Relaxed crystal structures

LiBaGaP2 (I-4m2), relaxed in r2SCAN:
{"group": "I-4m2", "cell": {"a": 3.991, "c": 13.283}, "sites": [["Ba", "2a", 0, 0, 0], ["Ga", "2c", 0, 0.5, 0.25], ["Li", "2d", 0, 0.5, 0.75], ["P", "4e", 0, 0, 0.3582]]}

LiBa2GaP2H2 (P-4m2), relaxed in r2SCAN:
{"group": "P-4m2", "cell": {"a": 4.126, "c": 9.522}, "sites": [["Ba", "2g", 0, 0.5, 0.1701], ["P", "2g", 0, 0.5, 0.6475], ["Ga", "1c", 0.5, 0.5, 0.5], ["Li", "1d", 0, 0, 0.5], ["H", "1a", 0, 0, 0], ["H", "1b", 0.5, 0.5, 0]]}

Ba2GaPSe2 (Pnma), relaxed in r2SCAN:
{"group": "Pnma", "cell": {"a": 12.565, "b": 4.186, "c": 13.374}, "sites": [["Ba", "4c", 0.1769, 0.25, 0.4747], ["Ba", "4c", 0.5138, 0.25, 0.6797], ["Ga", "4c", 0.2501, 0.25, 0.2016], ["Se", "4c", 0.1334, 0.25, 0.0529], ["Se", "4c", 0.4352, 0.25, 0.135], ["P", "4c", 0.2777, 0.25, 0.7916]]}

Ba2GaPSe2 (Pnma), relaxed in r2SCAN:
{"group": "Pnma", "cell": {"a": 9.455, "b": 4.238, "c": 17.708}, "sites": [["Ba", "4c", 0.4219, 0.25, 0.7138], ["Ba", "4c", 0.2268, 0.25, 0.4559], ["Ga", "4c", 0.3695, 0.25, 0.1334], ["Se", "4c", 0.3162, 0.25, 0.2723], ["Se", "4c", 0.1328, 0.25, 0.0726], ["P", "4c", 0.011, 0.25, 0.6035]]}

LiBa2GaP2Se (I-4m2), relaxed in r2SCAN:
{"group": "I-4m2", "cell": {"a": 3.987, "c": 21.246}, "sites": [["Se", "2a", 0, 0, 0], ["Ba", "4e", 0, 0, 0.4062], ["Ga", "2c", 0, 0.5, 0.25], ["Li", "2d", 0, 0.5, 0.75], ["P", "4e", 0, 0, 0.1823]]}

LiBa2GaP2S (I-4m2), relaxed in r2SCAN:
{"group": "I-4m2", "cell": {"a": 3.937, "c": 21.012}, "sites": [["S", "2a", 0, 0, 0], ["Ba", "4e", 0, 0, 0.4094], ["Ga", "2c", 0, 0.5, 0.25], ["Li", "2d", 0, 0.5, 0.75], ["P", "4e", 0, 0, 0.181]]}

LiBa3GaP2H2S (Pmm2), relaxed in r2SCAN:
{"group": "Pmm2", "cell": {"a": 4.036, "b": 4.028, "c": 13.506}, "sites": [["Ga", "1a", 0, 0, 0], ["Li", "1d", 0.5, 0.5, 0.0008], ["P", "1b", 0, 0.5, 0.1063], ["Ba", "1c", 0.5, 0, 0.2447], ["S", "1b", 0, 0.5, 0.3863], ["Ba", "1c", 0.5, 0, 0.5178], ["H", "1a", 0, 0, 0.6419], ["H", "1d", 0.5, 0.5, 0.6402], ["Ba", "1b", 0, 0.5, 0.7632], ["P", "1c", 0.5, 0, 0.895]]}

Ba2LaGaSe5 (Ima2), relaxed in SCAN:
{"group": "Ima2", "cell": {"a": 14.314, "b": 8.609, "c": 8.493}, "sites": [["Ba", "4a", 0, 0, 0], ["Ga", "4a", 0, 0, 0.4996], ["La", "4b", 0.25, 0.6656, 0.1641], ["Ba", "4b", 0.25, 0.3442, 0.8415], ["Se", "4b", 0.25, 0.9802, 0.9996], ["Se", "8c", 0.6099, 0.6309, 0.1583], ["Se", "8c", 0.6046, 0.3358, 0.8567]]}

Ba2LaGaTe3Se2 (Ima2), relaxed in r2SCAN:
{"group": "Ima2", "cell": {"a": 14.82, "b": 8.953, "c": 8.973}, "sites": [["Ba", "4a", 0, 0, 0], ["Ga", "4a", 0, 0, 0.4812], ["La", "4b", 0.25, 0.6673, 0.1643], ["Ba", "4b", 0.25, 0.3597, 0.849], ["Te", "4b", 0.25, 0.985, 0.9989], ["Te", "8c", 0.6066, 0.6387, 0.1614], ["Se", "8c", 0.6104, 0.335, 0.869]]}

Ba2LaGaTeSe4 (Ima2), relaxed in SCAN:
{"group": "Ima2", "cell": {"a": 14.222, "b": 8.87, "c": 8.76}, "sites": [["Ba", "4a", 0, 0, 0], ["Ga", "4a", 0, 0, 0.5124], ["La", "4b", 0.25, 0.6606, 0.1721], ["Ba", "4b", 0.25, 0.3466, 0.86], ["Te", "4b", 0.25, 0.9882, 0.0142], ["Se", "8c", 0.6117, 0.6245, 0.1701], ["Se", "8c", 0.6063, 0.335, 0.8785]]}

Ba3GaTe4I (I4/mcm), relaxed in SCAN:
{"group": "I4/mcm", "cell": {"a": 9.259, "c": 15.724}, "sites": [["Ba", "4a", 0, 0, 0.25], ["Ba", "8h", 0.1502, 0.6502, 0], ["Ga", "4b", 0, 0.5, 0.25], ["I", "4c", 0, 0, 0], ["Te", "16l", 0.1551, 0.6551, 0.3539]]}

LiBa2SrGaP2H2S (Pmm2), relaxed in SCAN:
{"group": "Pmm2", "cell": {"a": 3.977, "b": 3.985, "c": 13.134}, "sites": [["Ga", "1a", 0, 0, 0], ["Li", "1d", 0.5, 0.5, 0.0002], ["P", "1b", 0, 0.5, 0.1099], ["Ba", "1c", 0.5, 0, 0.2523], ["S", "1b", 0, 0.5, 0.3977], ["Ba", "1c", 0.5, 0, 0.5332], ["H", "1a", 0, 0, 0.6609], ["H", "1d", 0.5, 0.5, 0.6583], ["Sr", "1b", 0, 0.5, 0.7687], ["P", "1c", 0.5, 0, 0.8897]]}

Li2Ba5Ga2P4H2S2 (Imm2), relaxed in r2SCAN:
{"group": "Imm2", "cell": {"a": 3.989, "b": 3.985, "c": 48.097}, "sites": [["Ga", "2a", 0, 0, 0], ["Li", "2a", 0, 0, 0.5002], ["P", "2b", 0, 0.5, 0.03], ["Ba", "2b", 0, 0.5, 0.5692], ["S", "2b", 0, 0.5, 0.1089], ["Ba", "2b", 0, 0.5, 0.6484], ["P", "2b", 0, 0.5, 0.1877], ["Ga", "2a", 0, 0, 0.7176], ["Li", "2a", 0, 0, 0.2176], ["P", "2b", 0, 0.5, 0.7475], ["Ba", "2b", 0, 0.5, 0.2866], ["S", "2b", 0, 0.5, 0.8263], ["Ba", "2b", 0, 0.5, 0.3635], ["H", "2a", 0, 0, 0.3981], ["H", "2a", 0, 0, 0.8986], ["Ba", "2b", 0, 0.5, 0.933], ["P", "2b", 0, 0.5, 0.4703]]}

Li2Ba4SrGa2P4H2S2 (Imm2), relaxed in r2SCAN:
{"group": "Imm2", "cell": {"a": 3.962, "b": 3.967, "c": 47.4}, "sites": [["Ga", "2a", 0, 0, 0], ["Li", "2a", 0, 0, 0.5001], ["P", "2b", 0, 0.5, 0.0305], ["Ba", "2b", 0, 0.5, 0.5703], ["S", "2b", 0, 0.5, 0.1107], ["Ba", "2b", 0, 0.5, 0.6506], ["P", "2b", 0, 0.5, 0.1907], ["Ga", "2a", 0, 0, 0.7211], ["Li", "2a", 0, 0, 0.2211], ["P", "2b", 0, 0.5, 0.7516], ["Ba", "2b", 0, 0.5, 0.2913], ["S", "2b", 0, 0.5, 0.8316], ["Ba", "2b", 0, 0.5, 0.3693], ["H", "2a", 0, 0, 0.4043], ["H", "2a", 0, 0, 0.9049], ["Sr", "2b", 0, 0.5, 0.9352], ["P", "2b", 0, 0.5, 0.4695]]}

Li2Ba4SrGa2P4H2S2 (Pm), relaxed in r2SCAN:
{"group": "Pm", "cell": {"a": 7.559, "b": 4.246, "c": 25.864, "beta": 95.75}, "sites": [["P", "1a", 0.3333, 0, 0], ["Ga", "1a", 0.6553, 0, 0.0242], ["Ga", "1a", 0.348, 0, 0.0931], ["P", "1a", 0.6704, 0, 0.1175], ["Sr", "1a", 0.0488, 0, 0.1937], ["S", "1a", 0.405, 0, 0.2614], ["Ba", "1a", 0.7618, 0, 0.3366], ["P", "1a", 0.1401, 0, 0.4202], ["Ga", "1a", 0.4623, 0, 0.4439], ["Ga", "1a", 0.1553, 0, 0.5135], ["P", "1a", 0.4775, 0, 0.5371], ["Ba", "1a", 0.8558, 0, 0.6209], ["S", "1a", 0.2127, 0, 0.6961], ["Ba", "1a", 0.5709, 0, 0.7716], ["H", "1a", 0.9141, 0, 0.811], ["H", "1a", 0.6106, 0, 0.878], ["Ba", "1a", 0.954, 0, 0.9172], ["P", "1b", 0.8039, 0.5, -0.0054], ["Li", "1b", 0.1631, 0.5, 0.0262], ["Li", "1b", 0.8402, 0.5, 0.0915], ["P", "1b", 0.1992, 0.5, 0.1229], ["Sr", "1b", 0.5483, 0.5, 0.1938], ["S", "1b", 0.9024, 0.5, 0.2603], ["Ba", "1b", 0.2587, 0.5, 0.3359], ["P", "1b", 0.6116, 0.5, 0.4141], ["Li", "1b", 0.9709, 0.5, 0.4464], ["Li", "1b", 0.647, 0.5, 0.511], ["P", "1b", 0.0061, 0.5, 0.5432], ["Ba", "1b", 0.3592, 0.5, 0.6216], ["S", "1b", 0.7149, 0.5, 0.6965], ["Ba", "1b", 0.0707, 0.5, 0.7713], ["H", "1b", 0.4128, 0.5, 0.8096], ["H", "1b", 0.1081, 0.5, 0.8778], ["Ba", "1b", 0.4517, 0.5, 0.9163]]}

Li2Ba4SrGa2P4H2S2 (Pc), relaxed in r2SCAN:
{"group": "Pc", "cell": {"a": 25.843, "b": 8.691, "c": 7.406, "beta": 95.33}, "sites": [["P", "2a", 0, 0.8877, 0.3333], ["P", "2a", 0.0046, 0.36, 0.3048], ["Ga", "2a", 0.0293, 0.8849, 0.6682], ["Li", "2a", 0.0309, 0.3656, 0.6554], ["Li", "2a", 0.0964, 0.8661, 0.359], ["Ga", "2a", 0.0978, 0.3856, 0.347], ["P", "2a", 0.1227, 0.8595, 0.7099], ["P", "2a", 0.127, 0.387, 0.681], ["Sr", "2a", 0.1977, 0.875, 0.0574], ["Sr", "2a", 0.1995, 0.3733, 0.0459], ["S", "2a", 0.2657, 0.8763, 0.4088], ["S", "2a", 0.2656, 0.3762, 0.4057], ["Ba", "2a", 0.3402, 0.8715, 0.7715], ["Ba", "2a", 0.342, 0.375, 0.7611], ["P", "2a", 0.4198, 0.8867, 0.1392], ["P", "2a", 0.4247, 0.3606, 0.111], ["Ga", "2a", 0.449, 0.885, 0.4739], ["Li", "2a", 0.4511, 0.3662, 0.4617], ["Li", "2a", 0.516, 0.8658, 0.1654], ["Ga", "2a", 0.5182, 0.3852, 0.1533], ["P", "2a", 0.5423, 0.8604, 0.5162], ["P", "2a", 0.5474, 0.387, 0.488], ["Ba", "2a", 0.6252, 0.8755, 0.8663], ["Ba", "2a", 0.6272, 0.3711, 0.8558], ["S", "2a", 0.7017, 0.879, 0.2208], ["S", "2a", 0.7007, 0.3728, 0.2197], ["Ba", "2a", 0.7767, 0.8739, 0.5799], ["Ba", "2a", 0.7759, 0.3762, 0.5785], ["H", "2a", 0.8147, 0.8741, 0.9301], ["H", "2a", 0.8153, 0.3752, 0.9248], ["H", "2a", 0.8829, 0.8704, 0.6148], ["H", "2a", 0.8826, 0.3825, 0.6109], ["Ba", "2a", 0.9203, 0.8719, 0.9667], ["Ba", "2a", 0.9229, 0.375, 0.9544]]}

Li2Ba4SrGa2P4H2S2 (P21/c), relaxed in r2SCAN:
{"group": "P2_1/c", "cell": {"a": 25.835, "b": 8.686, "c": 7.4, "beta": 95.31}, "sites": [["Sr", "4e", 0.0004, 0.1245, 0.251], ["S", "4e", 0.0678, 0.1226, 0.6067], ["S", "4e", 0.0668, 0.6292, 0.6052], ["Ba", "4e", 0.1415, 0.1213, 0.9701], ["Ba", "4e", 0.1437, 0.6253, 0.9599], ["P", "4e", 0.2215, 0.1369, 0.3378], ["P", "4e", 0.2264, 0.6105, 0.3102], ["Ga", "4e", 0.2506, 0.135, 0.6726], ["Li", "4e", 0.2527, 0.6159, 0.6609], ["Li", "4e", 0.3179, 0.116, 0.3646], ["Ga", "4e", 0.3198, 0.6349, 0.3521], ["P", "4e", 0.344, 0.1099, 0.7148], ["P", "4e", 0.349, 0.6375, 0.6872], ["Ba", "4e", 0.426, 0.1242, 0.0652], ["Ba", "4e", 0.4289, 0.6234, 0.0535], ["H", "4e", 0.4654, 0.132, 0.4102], ["H", "4e", 0.4668, 0.62, 0.4036]]}
